Relaxed structures: F-43m InAs(110) on P4/nmm ThOTe(001)

2 cells of InAs(110) on 3 of ThOTe(001), with [1-10] along [100]; the film is strained by +1.8% and −4.0% in the plane and +0.4% along its normal. The learned potential PET-MAD placed the film on the substrate, for up to three pairs of terminations. DFT then relaxed up to 6 Å on each side of the interface, with the rest of the substrate held and the rest of the film rigid, and the same atoms of each slab alone.

The interface (22 As, 22 In, 18 O, 18 Te and 18 Th atoms), relaxed in r2SCAN+rVV10:
98
Lattice="4.1307 0 0 0 12.3922 0 0 0 60.48" pbc="T T F"
Te 2.063 0 7.67
Te 2.063 4.131 7.67
Te 2.063 8.262 7.67
Th 4.127 2.065 9.222
Th 4.127 6.196 9.222
Th 4.127 10.326 9.222
O 0 -0.001 10.463
O 2.065 2.066 10.464
O 0 4.13 10.463
O 2.065 6.196 10.464
O 0 8.261 10.463
O 2.065 10.327 10.464
Th 2.063 0.001 11.731
Th 2.063 4.132 11.731
Th 2.063 8.262 11.731
Te 0 2.065 13.199
Te 0 6.196 13.199
Te 0 10.327 13.199
Te 2.065 0 15.327
Te 2.065 4.131 15.327
Te 2.065 8.261 15.327
Th 0 2.065 16.816
Th 0 6.196 16.816
Th 0 10.327 16.816
O 0 0 18.096
O 2.065 2.065 18.096
O 0 4.131 18.096
O 2.065 6.196 18.096
O 0 8.261 18.096
O 2.065 10.327 18.096
Th 2.065 0 19.377
Th 2.065 4.131 19.377
Th 2.065 8.261 19.377
Te 0 2.065 20.866
Te 0 6.196 20.866
Te 0 10.327 20.866
Te 2.065 0 22.993
Te 2.065 4.131 22.993
Te 2.065 8.261 22.993
Th 0 6.169 24.435
Th 0 10.368 24.447
Th 0 2.048 24.551
O 0 8.265 25.616
O 2.065 6.141 25.71
O 2.065 10.383 25.71
O 0 0.023 25.826
O 2.065 2.061 25.846
O 0 4.094 25.823
Th 2.065 8.288 26.854
Th 2.065 4.14 27.077
Th 2.065 12.342 27.14
Te 4.13 6.343 28.415
Te 4.13 10.173 28.497
Te 4.13 2.1 28.699
As 2.065 11.786 30.798
As 2.064 4.873 30.982
In 4.13 0.776 31.484
In 4.129 6.359 31.468
In 2.063 10.104 32.872
As 4.129 8.467 33.033
In 2.064 3.842 33.359
As 4.129 2.312 33.526
In 4.127 7.058 35.311
As 2.062 11.414 35.252
As 2.062 5.464 35.405
In 4.127 0.603 35.473
As 4.126 2.265 37.512
In 2.061 3.861 37.512
As 4.126 8.461 37.512
In 2.061 10.057 37.512
In 4.127 0.763 39.673
As 2.061 5.363 39.673
In 4.127 6.959 39.673
As 2.061 11.559 39.673
As 4.126 2.265 41.834
In 2.061 3.861 41.834
As 4.126 8.461 41.834
In 2.061 10.057 41.834
In 4.127 0.763 43.995
As 2.061 5.363 43.995
In 4.127 6.959 43.995
As 2.061 11.559 43.995
As 4.126 2.265 46.155
In 2.061 3.861 46.156
As 4.126 8.461 46.155
In 2.061 10.057 46.156
In 4.13 0.742 48.278
As 2.064 5.331 48.339
In 4.13 6.938 48.278
As 2.064 11.527 48.339
As 4.13 2.272 50.432
As 4.13 8.468 50.432
In 2.066 3.872 50.566
In 2.066 10.068 50.566
In 4.128 0.315 52.127
In 4.128 6.511 52.127
As 2.063 5.162 52.888
As 2.063 11.358 52.888

The strained slab of F-43m InAs(110) alone (22 As and 22 In atoms), relaxed in r2SCAN+rVV10:
44
Lattice="4.1307 0 0 0 12.3922 0 0 0 35.84" pbc="T T F"
As 2.055 5.157 6.867
As 2.054 11.353 6.866
In 4.119 0.311 7.626
In 4.12 6.506 7.626
In 2.057 3.867 9.189
In 2.057 10.064 9.188
As 4.121 2.268 9.32
As 4.122 8.465 9.32
As 2.057 5.327 11.416
As 2.056 11.522 11.416
In 4.121 0.736 11.476
In 4.122 6.933 11.476
As 4.118 2.261 13.598
In 2.053 3.857 13.599
As 4.118 8.457 13.598
In 2.053 10.053 13.599
In 4.119 0.758 15.76
As 2.053 5.359 15.759
In 4.119 6.955 15.76
As 2.053 11.555 15.759
As 4.118 2.261 17.92
In 2.053 3.857 17.921
As 4.118 8.457 17.92
In 2.053 10.053 17.921
In 4.119 0.758 20.081
As 2.053 5.359 20.081
In 4.119 6.955 20.081
As 2.053 11.555 20.081
As 4.118 2.261 22.242
In 2.053 3.857 22.242
As 4.118 8.457 22.242
In 2.053 10.053 22.242
In 4.122 0.737 24.364
As 2.056 5.327 24.426
In 4.122 6.933 24.364
As 2.056 11.523 24.426
As 4.122 2.268 26.519
As 4.122 8.464 26.519
In 2.057 3.868 26.653
In 2.057 10.064 26.653
In 4.12 0.31 28.214
In 4.12 6.507 28.214
As 2.054 5.158 28.974
As 2.054 11.354 28.974
